Relaxed surfaces of KZr3F13 (R-3m)

Miller indices refer to the conventional cell with roughly a = 7.7 Å, c = 27.0 Å. A slab's termination, or an adsorbate's site, needn't be the most stable one. Unless it was free, the lattice is the bulk crystal's, which may come from another functional.

A (0001) slab (52 F, 4 K and 12 Zr atoms), relaxed in r2SCAN+rVV10:
68
Lattice="7.8005 0 0 -3.9002 6.7554 0 0 0 31.893" pbc="T T F"
F 3.9 0.276 7.885
F 2.189 3.24 7.885
F 5.611 3.24 7.885
K 0 0 8.249
F 2.056 1.187 9.385
F 5.745 1.187 9.385
F 0 3.016 9.408
F 3.9 4.382 9.385
F -1.288 5.247 9.408
F 1.288 5.247 9.408
Zr 3.9 0.126 9.788
Zr 2.059 3.315 9.788
Zr 5.742 3.315 9.788
F 3.9 2.252 10.495
F -1.247 2.338 11.505
F 1.247 2.338 11.505
F -2.498 4.507 11.505
F 2.498 4.507 11.505
F -1.252 6.666 11.505
F 1.252 6.666 11.505
F 0 0 12.439
Zr 0 2.124 13.212
Zr -2.061 5.693 13.212
Zr 2.061 5.693 13.212
F -1.288 3.76 13.538
F 1.288 3.76 13.538
F 0 5.991 13.538
F 1.762 1.017 13.713
F 6.039 1.017 13.713
F 3.9 4.721 13.713
F 0 2.258 15.14
F -1.945 5.627 15.14
F 1.945 5.627 15.14
K 3.9 2.252 15.269
K 0 4.504 16.624
F 1.955 1.129 16.753
F 5.845 1.129 16.753
F 3.9 4.498 16.753
F 0 2.034 18.18
F -2.139 5.738 18.18
F 2.139 5.738 18.18
F 3.9 0.765 18.355
F 2.613 2.995 18.355
F 5.188 2.995 18.355
Zr 1.84 1.062 18.681
Zr 5.961 1.062 18.681
Zr 3.9 4.631 18.681
F 0 0 19.454
F 2.648 0.09 20.388
F 5.152 0.09 20.388
F 1.402 2.249 20.388
F 6.399 2.249 20.388
F 2.654 4.417 20.388
F 5.147 4.417 20.388
F 0 4.504 21.398
Zr -1.841 3.441 22.105
Zr 1.841 3.441 22.105
Zr 0 6.63 22.105
F 2.612 1.508 22.485
F 5.189 1.508 22.485
F 0 2.374 22.508
F 3.9 3.74 22.485
F -1.844 5.568 22.508
F 1.844 5.568 22.508
K 0 0 23.644
F -1.711 3.516 24.007
F 1.711 3.516 24.007
F 0 6.479 24.007

A (0001) slab (52 F, 4 K and 12 Zr atoms), relaxed in r2SCAN+rVV10:
68
Lattice="7.8005 0 0 -3.9002 6.7554 0 0 0 34.6766" pbc="T T F"
K 0 0 8.356
F 0 2.352 9.251
F -1.863 5.579 9.251
F 1.863 5.579 9.251
F -1.714 3.514 10.717
F 1.714 3.514 10.717
F 0 6.483 10.717
F 1.263 0.729 10.841
F 6.537 0.729 10.841
F 3.9 5.296 10.841
Zr 0 2.397 11.216
Zr -1.825 5.557 11.216
Zr 1.825 5.557 11.216
F 0 4.504 12.06
F 2.511 0.006 12.901
F 5.289 0.006 12.901
F 1.261 2.172 12.901
F 6.54 2.172 12.901
F 2.65 4.578 12.901
F 5.151 4.578 12.901
F 3.9 2.252 13.858
Zr 2.063 1.191 14.61
Zr 5.737 1.191 14.61
Zr 3.9 4.373 14.61
F 0 1.487 14.923
F -2.612 6.012 14.923
F 2.612 6.012 14.923
F 3.9 0.214 15.117
F 2.136 3.271 15.117
F 5.665 3.271 15.117
F 1.939 1.119 16.536
F 5.862 1.119 16.536
F 3.9 4.517 16.536
K 0 4.504 16.645
K 0 0 18.032
F -1.939 3.384 18.14
F 1.939 3.384 18.14
F 0 6.742 18.14
F 2.136 1.233 19.56
F 5.665 1.233 19.56
F 3.9 4.29 19.56
F 0 3.016 19.753
F -1.288 5.247 19.753
F 1.288 5.247 19.753
Zr 3.9 0.13 20.067
Zr 2.063 3.313 20.067
Zr 5.737 3.313 20.067
F 3.9 2.252 20.819
F -1.261 2.332 21.776
F 1.261 2.332 21.776
F -2.511 4.498 21.776
F 2.511 4.498 21.776
F -1.25 6.681 21.776
F 1.25 6.681 21.776
F 0 0 22.617
Zr 0 2.107 23.461
Zr -2.075 5.702 23.461
Zr 2.075 5.702 23.461
F -1.263 3.774 23.836
F 1.263 3.774 23.836
F 0 5.963 23.836
F 1.714 0.99 23.959
F 6.087 0.99 23.959
F 3.9 4.776 23.959
F 0 2.151 25.426
F -2.037 5.68 25.426
F 2.037 5.68 25.426
K 0 4.504 26.32

A (10-11) slab (52 F, 4 K and 12 Zr atoms), relaxed in r2SCAN+rVV10:
68
Lattice="7.8005 0 0 -3.9002 9.144 0 0 0 27.7795" pbc="T T F"
F -1.496 4.453 7.672
F 1.496 4.453 7.672
F 1.838 1.072 7.916
F 5.962 1.072 7.916
F 3.9 7.983 8.173
K 3.9 3.052 8.347
F -1.338 6.966 8.357
F 1.338 6.966 8.357
Zr 0 5.108 8.728
F 0 8.97 8.892
Zr -2.117 8.704 9.11
Zr 2.117 8.704 9.11
F 0 3.357 9.579
F 0 0.479 9.908
F -1.262 5.457 10.432
F 1.262 5.457 10.432
F -2.612 7.446 10.676
F 2.612 7.446 10.676
F 2.513 0.577 10.774
F 5.287 0.577 10.774
F 3.9 5.345 11.504
F 3.9 2.413 11.844
K 0 2.435 12.031
Zr -2.058 6.09 12.241
Zr 2.058 6.09 12.241
Zr 3.9 0.602 12.45
F 1.887 4.208 12.618
F 5.914 4.208 12.618
F 0 5.893 12.695
F -1.257 8.04 12.654
F 1.257 8.04 12.654
F 3.9 7.123 13.109
F 2.137 1.342 13.405
F 5.664 1.342 13.405
F -2.137 6.139 14.374
F 2.137 6.139 14.374
F 3.9 0.357 14.671
F 0 1.587 15.084
F -2.643 8.585 15.125
F 2.643 8.585 15.125
F 1.887 3.272 15.161
F 5.914 3.272 15.161
Zr 3.9 6.879 15.33
Zr 2.058 1.391 15.539
Zr 5.743 1.391 15.539
K 0 5.045 15.749
F 3.9 5.067 15.935
F 3.9 2.135 16.275
F -2.513 6.904 17.005
F 2.513 6.904 17.005
F 2.612 0.035 17.103
F 5.189 0.035 17.103
F 1.262 2.023 17.347
F 6.538 2.023 17.347
F 0 7.002 17.872
F 0 4.123 18.201
Zr -1.784 7.92 18.67
Zr 1.784 7.92 18.67
F 3.9 7.655 18.888
Zr 0 2.373 19.052
F 1.338 0.515 19.423
F 6.462 0.515 19.423
K 3.9 4.428 19.432
F 0 8.641 19.606
F -1.838 6.408 19.864
F 1.838 6.408 19.864
F 1.496 3.028 20.108
F 6.305 3.028 20.108

A (20-25) slab (104 F, 8 K and 24 Zr atoms), relaxed in r2SCAN+rVV10 with the first 50 atoms held:
136
Lattice="7.8005 0 0 -3.9002 20.9984 0 0 0 27.0931" pbc="T T F"
Zr 2.063 0.798 11.629
Zr 5.737 0.798 11.629
F -2.636 19.824 11.698
F 2.636 19.824 11.698
Zr 3.9 11.402 11.794
F -2.145 17.253 11.791
F 2.145 17.253 11.791
F 0 6.935 12.076
F 3.9 1.753 12.166
Zr 3.9 18.285 12.448
F 2.636 9.862 12.544
F 5.164 9.862 12.544
F -2.145 12.434 12.451
F 2.145 12.434 12.451
Zr 1.837 7.891 12.613
Zr 5.963 7.891 12.613
F 3.9 7.789 13.027
F 1.287 2.095 13.096
F 6.513 2.095 13.096
F 0 9.106 13.098
K 3.9 4.36 13.445
F 2.528 0 13.547
F 5.272 0 13.547
F 0 4.257 13.482
F -1.93 14.775 13.512
F 1.93 14.775 13.512
F 1.97 6.223 13.581
F 5.83 6.223 13.581
K 0 16.638 13.649
F 3.9 16.741 13.611
F 3.9 11.892 13.996
F -2.613 18.904 13.997
F 2.613 18.904 13.997
F 0 13.21 14.066
F -1.264 11.136 14.549
F 1.264 11.136 14.549
Zr -2.063 13.108 14.48
Zr 2.063 13.108 14.48
Zr 0 2.713 14.645
F 1.755 8.564 14.642
F 6.046 8.564 14.642
F 0 19.245 14.927
F 3.9 14.064 15.017
F 1.755 3.746 15.302
F 6.046 3.746 15.302
Zr 0 9.597 15.299
F 1.264 1.174 15.395
F 6.536 1.174 15.395
Zr -1.837 20.201 15.464
Zr 1.837 20.201 15.464
F 1.708 10.499 7.248
F -1.688 10.477 7.258
F -0.001 20.068 7.261
F -2.567 16.376 8.119
F 2.553 16.374 8.12
F 5.016 5.007 8.323
F 0.014 8.468 8.282
K 3.898 13.942 8.257
F 3.905 9.699 8.548
F 2.585 7.605 8.67
F 5.243 7.599 8.68
Zr 1.799 9.478 8.848
F -0.007 16.38 8.781
Zr 6.012 9.459 8.86
F 2.193 5.052 8.984
Zr -0.001 19.903 9.127
F 0.011 10.611 9.372
Zr 3.84 5.91 9.519
F -1.328 18.464 9.539
F 1.324 18.462 9.542
F 2.364 0.18 9.551
F 5.432 0.18 9.551
F -1.637 14.434 9.842
F 1.628 14.43 9.839
Zr -1.877 16.382 9.906
Zr 1.864 16.377 9.908
F 2.531 10.913 10.209
F 5.271 10.903 10.214
F 3.894 15.606 10.321
F 3.904 17.963 10.312
F 1.967 2.447 10.625
F 5.883 2.439 10.622
K 0.116 4.317 10.747
F 1.328 8.744 10.747
F 3.903 12.985 10.712
F -1.274 8.765 10.763
F 4.06 4.518 10.851
K -0.003 12.775 10.925
F 2.574 6.688 11.13
F 5.163 6.775 11.063
F -0.002 16.194 11.088
F 0.007 0.896 11.226
F -0.001 20.476 11.292
F 3.902 0.523 15.802
F 3.894 20.103 15.867
F 3.902 4.804 16.005
F -1.263 14.223 16.03
F 1.326 14.311 15.963
K 3.903 8.223 16.168
F -0.16 16.48 16.242
F 5.175 12.233 16.33
F 2.572 12.254 16.347
K 3.785 16.681 16.346
F -0.003 8.013 16.381
F -1.983 18.559 16.471
F 1.933 18.551 16.468
F -0.004 3.036 16.781
F 0.006 5.392 16.772
F -1.371 10.096 16.879
F 1.369 10.086 16.884
Zr 2.036 4.621 17.185
Zr 5.777 4.617 17.187
F 2.272 6.569 17.254
F 5.537 6.564 17.251
F -1.532 20.818 17.542
F 1.536 20.818 17.542
F 2.577 2.537 17.552
F 5.228 2.535 17.554
Zr 0.06 15.089 17.574
F 3.889 10.387 17.721
Zr 3.902 1.095 17.966
F 1.708 15.946 18.109
Zr -2.111 11.54 18.233
Zr 2.102 11.521 18.246
F 3.907 4.619 18.312
F -1.343 13.399 18.413
F 1.315 13.394 18.423
F -0.004 11.3 18.545
K 0.002 7.057 18.836
F 3.887 12.531 18.812
F -1.116 15.991 18.77
F 1.347 4.624 18.973
F 6.467 4.623 18.974
F 3.901 0.93 19.832
F 2.192 10.499 19.845
F 5.589 10.522 19.835

A (01-12) slab (52 F, 4 K and 12 Zr atoms), relaxed in r2SCAN+rVV10:
68
Lattice="7.8005 0 0 0 9.9411 0 0 0 28.8432" pbc="T T F"
F 0 2.99 7.141
Zr 0 3.591 8.925
F 1.664 4.633 8.953
F 6.137 4.633 8.953
F 1.514 7.009 9.568
F 6.287 7.009 9.568
F 1.24 2.191 9.807
F 6.56 2.191 9.807
K 0 9.037 9.754
F 3.9 5.882 9.913
F 3.9 1.783 10.66
F 0 4.993 10.775
F 2.127 9.94 10.855
F 5.674 9.94 10.855
Zr 2.108 5.865 11.022
Zr 5.693 5.865 11.022
F 2.445 3.784 11.302
F 5.356 3.784 11.302
Zr 2.089 1.718 11.732
Zr 5.711 1.718 11.732
F 0 1.21 11.799
F 1.597 7.469 12.004
F 6.204 7.469 12.004
F 3.9 5.974 12.238
F 3.9 1.963 13.035
F 1.328 5.267 12.987
F 6.472 5.267 12.987
F 1.247 2.807 13.319
F 6.554 2.807 13.319
F 2.128 0.375 13.377
F 5.672 0.375 13.377
F 3.9 8.49 13.755
K 0 8.437 13.905
Zr 0 4.288 14.233
Zr 3.9 0.292 14.61
K 3.9 6.084 14.938
F 0 6.031 15.089
F 2.653 1.773 15.524
F 5.147 1.773 15.524
F 1.772 4.205 15.466
F 6.028 4.205 15.466
F 0 2.617 15.808
F 2.572 9.254 15.857
F 5.228 9.254 15.857
F 0 8.547 16.605
F 2.303 7.052 16.84
F 5.497 7.052 16.84
F 3.9 3.37 17.044
Zr 1.811 2.862 17.112
Zr 5.99 2.862 17.112
F 1.455 0.796 17.542
F 6.345 0.796 17.542
Zr 1.793 8.656 17.822
Zr 6.008 8.656 17.822
F 1.774 4.581 17.989
F 6.027 4.581 17.989
F 3.9 9.528 18.068
F 0 2.797 18.183
F 0 8.639 18.931
F 2.66 2.389 19.037
F 5.141 2.389 19.037
K 3.9 5.484 19.09
F 2.387 7.512 19.276
F 5.414 7.512 19.276
Zr 3.9 0.989 19.918
F 2.237 9.888 19.891
F 5.564 9.888 19.891
F 3.9 1.59 21.702
